Relaxed structures from a DFT study of these cases:
- Cu (Fm-3m)
- pseudomorphic Cu on Mo(110)

They can include metastable forms and reference structures, such as a clean host or a free molecule. Learned potentials proposed many of the starting structures, and made any amorphous part.

Whole layers (CuMo8), relaxed in r2SCAN+rVV10 with the first 2 atoms held:
9
Lattice="2.7222 0 0 1.8148 2.5665 0 0 0 37.6" pbc="T T F"
Mo 0 0 2
Mo 0.907 1.283 4.223
Mo 1.814 2.565 6.448
Mo 0.906 1.282 8.673
Mo 1.814 2.564 10.899
Mo 0.906 1.28 13.123
Mo 1.813 2.563 15.349
Mo 0.905 1.28 17.533
Cu 2.711 0.002 19.542

Whole layers (CuMo8), relaxed in PBEsol with the first 2 atoms held:
9
Lattice="2.7103 0 0 1.8069 2.5553 0 0 0 37.4361" pbc="T T F"
Mo 0 0 1.991
Mo 0.903 1.278 4.204
Mo 1.806 2.554 6.417
Mo 0.903 1.276 8.631
Mo 1.806 2.553 10.848
Mo 0.902 1.275 13.062
Mo 1.805 2.553 15.278
Mo 0.902 1.275 17.452
Cu 2.704 0 19.46

Whole layers (CuMo8), relaxed in rev-vdW-DF2 with the first 2 atoms held:
9
Lattice="2.7268 0 0 1.8179 2.5708 0 0 0 37.6635" pbc="T T F"
Mo 0 0 2.003
Mo 0.909 1.285 4.23
Mo 1.818 2.57 6.456
Mo 0.91 1.284 8.684
Mo 1.819 2.569 10.913
Mo 0.91 1.284 13.141
Mo 1.819 2.569 15.371
Mo 3.635 1.286 17.555
Cu 1.908 2.507 19.6

Whole layers (CuMo8), relaxed in RPBE with the first 2 atoms held:
9
Lattice="2.7495 0 0 1.833 2.5923 0 0 0 37.9779" pbc="T T F"
Mo 0 0 2.02
Mo 0.917 1.296 4.265
Mo 0 0.001 6.512
Mo 0.917 1.297 8.758
Mo 2.75 0.002 11.006
Mo 3.667 1.298 13.252
Mo 2.75 0.002 15.502
Mo 3.667 1.298 17.701
Cu 2.75 0.003 19.78

Whole layers (Cu2Mo8), relaxed in r2SCAN+rVV10 with the first 2 atoms held:
10
Lattice="2.7222 0 0 1.8148 2.5665 0 0 0 37.6" pbc="T T F"
Mo 0 0 2
Mo 0.907 1.283 4.223
Mo 1.815 2.566 6.448
Mo 0.908 1.283 8.674
Mo 1.816 2.566 10.898
Mo 0.909 1.282 13.124
Mo 1.815 2.566 15.347
Mo 3.629 1.284 17.538
Cu 1.865 2.53 19.604
Cu 1.294 1.009 21.372

Whole layers (Cu2Mo8), relaxed in PBEsol with the first 2 atoms held:
10
Lattice="2.7103 0 0 1.8069 2.5553 0 0 0 37.4361" pbc="T T F"
Mo 0 0 1.991
Mo 0.903 1.278 4.204
Mo 2.71 0.001 6.417
Mo 3.613 1.279 8.631
Mo 2.71 0.002 10.846
Mo 3.614 1.279 13.061
Mo 2.708 0.003 15.272
Mo 3.605 1.286 17.454
Cu 1.936 2.466 19.52
Cu 1.377 0.944 21.301

Whole layers (Cu2Mo8), relaxed in rev-vdW-DF2 with the first 2 atoms held:
10
Lattice="2.7268 0 0 1.8179 2.5708 0 0 0 37.6635" pbc="T T F"
Mo 0 0 2.003
Mo 0.909 1.285 4.23
Mo 1.818 2.57 6.457
Mo 0.908 1.284 8.684
Mo 1.817 2.568 10.913
Mo 0.908 1.281 13.142
Mo 4.541 2.568 15.367
Mo 3.624 1.287 17.561
Cu 1.97 2.457 19.653
Cu 1.417 0.919 21.473

Whole layers (Cu2Mo8), relaxed in RPBE with the first 2 atoms held:
10
Lattice="2.7495 0 0 1.833 2.5923 0 0 0 37.9779" pbc="T T F"
Mo 0 0 2.02
Mo 0.917 1.296 4.265
Mo 0.002 0 6.512
Mo 0.921 1.296 8.758
Mo 1.84 2.591 11.006
Mo 0.927 1.294 13.253
Mo 1.842 2.592 15.498
Mo 0.921 1.299 17.708
Cu 1.986 2.49 19.84
Cu 1.419 0.947 21.715

Whole layers (Cu3Mo8), relaxed in r2SCAN+rVV10 with the first 2 atoms held:
11
Lattice="2.7222 0 0 1.8148 2.5665 0 0 0 37.6" pbc="T T F"
Mo 0 0 2
Mo 0.907 1.283 4.223
Mo 4.535 2.566 6.449
Mo 3.627 1.282 8.674
Mo 4.532 2.564 10.898
Mo 3.624 1.28 13.123
Mo 4.531 2.564 15.35
Mo 3.625 1.281 17.538
Cu 1.832 2.549 19.596
Cu 1.217 1.06 21.428
Cu 1.832 2.55 23.198

Whole layers (Cu3Mo8), relaxed in r2SCAN+rVV10 with the first 2 atoms held:
11
Lattice="2.7222 0 0 1.8148 2.5665 0 0 0 37.6" pbc="T T F"
Mo 0 0 2
Mo 0.907 1.283 4.223
Mo 0 0 6.448
Mo 3.629 1.283 8.673
Mo 2.722 0 10.898
Mo 3.629 1.284 13.122
Mo 2.721 0 15.349
Mo 0.907 1.283 17.537
Cu 1.846 2.544 19.595
Cu 1.274 1.023 21.426
Cu 2.507 2.077 23.194

Whole layers (Cu3Mo8), relaxed in PBEsol with the first 2 atoms held:
11
Lattice="2.7103 0 0 1.8069 2.5553 0 0 0 37.4361" pbc="T T F"
Mo 0 0 1.991
Mo 0.903 1.278 4.204
Mo 1.807 2.555 6.418
Mo 0.905 1.277 8.631
Mo 1.809 2.554 10.847
Mo 0.906 1.276 13.061
Mo 1.808 2.554 15.277
Mo 0.904 1.277 17.456
Cu 1.88 2.504 19.515
Cu 1.324 0.981 21.358
Cu 2.563 2.021 23.135

Whole layers (Cu3Mo8), relaxed in rev-vdW-DF2 with the first 2 atoms held:
11
Lattice="2.7268 0 0 1.8179 2.5708 0 0 0 37.6635" pbc="T T F"
Mo 0 0 2.003
Mo 0.909 1.285 4.23
Mo 2.726 0.001 6.457
Mo 3.634 1.286 8.684
Mo 2.725 0.002 10.912
Mo 3.633 1.287 13.14
Mo 2.722 0.003 15.37
Mo 3.629 1.29 17.561
Cu 1.895 2.516 19.647
Cu 1.344 0.978 21.522
Cu 2.6 2.018 23.34

Whole layers (Cu3Mo8), relaxed in RPBE with the first 2 atoms held:
11
Lattice="2.7495 0 0 1.833 2.5923 0 0 0 37.9779" pbc="T T F"
Mo 0 0 2.02
Mo 0.917 1.296 4.265
Mo 1.834 2.592 6.512
Mo 0.918 1.295 8.758
Mo 1.836 2.59 11.005
Mo 0.92 1.294 13.252
Mo 1.836 2.59 15.501
Mo 0.918 1.295 17.708
Cu 1.92 2.53 19.835
Cu 1.357 0.984 21.773
Cu 2.61 2.042 23.645

Whole layers (CuMo8), relaxed in r2SCAN+rVV10 with the first 2 atoms held:
9
Lattice="2.7222 0 0 1.8148 2.5665 0 0 0 37.6" pbc="T T F"
Mo 0 0 2
Mo 0.907 1.283 4.223
Mo 0.001 0 6.448
Mo 0.909 1.283 8.673
Mo 0.003 0 10.903
Mo 0.912 1.283 13.129
Mo 1.823 2.564 15.314
Cu 3.588 1.316 17.381
Mo 2.143 2.34 19.443

Whole layers (CuMo8), relaxed in PBEsol with the first 2 atoms held:
9
Lattice="2.7103 0 0 1.8069 2.5553 0 0 0 37.4361" pbc="T T F"
Mo 0 0 1.991
Mo 0.903 1.278 4.204
Mo 2.71 0.001 6.417
Mo 3.613 1.28 8.632
Mo 2.71 0.004 10.851
Mo 3.614 1.282 13.066
Mo 0.004 0.002 15.242
Cu 3.538 1.336 17.312
Mo 2.123 2.339 19.372

Whole layers (CuMo8), relaxed in rev-vdW-DF2 with the first 2 atoms held:
9
Lattice="2.7268 0 0 1.8179 2.5708 0 0 0 37.6635" pbc="T T F"
Mo 0 0 2.003
Mo 0.909 1.285 4.23
Mo 0 0 6.456
Mo 3.635 1.286 8.684
Mo 2.726 0 10.916
Mo 0.909 1.285 13.144
Mo 1.821 2.568 15.332
Cu 3.569 1.332 17.425
Mo 2.154 2.336 19.512

Whole layers (CuMo8), relaxed in RPBE with the first 2 atoms held:
9
Lattice="2.7495 0 0 1.833 2.5923 0 0 0 37.9779" pbc="T T F"
Mo 0 0 2.02
Mo 0.917 1.296 4.265
Mo 1.832 2.591 6.511
Mo 3.664 1.294 8.757
Mo 4.579 2.589 11.008
Mo 0.913 1.291 13.256
Mo 1.832 2.584 15.459
Cu 3.593 1.338 17.599
Mo 2.152 2.358 19.722
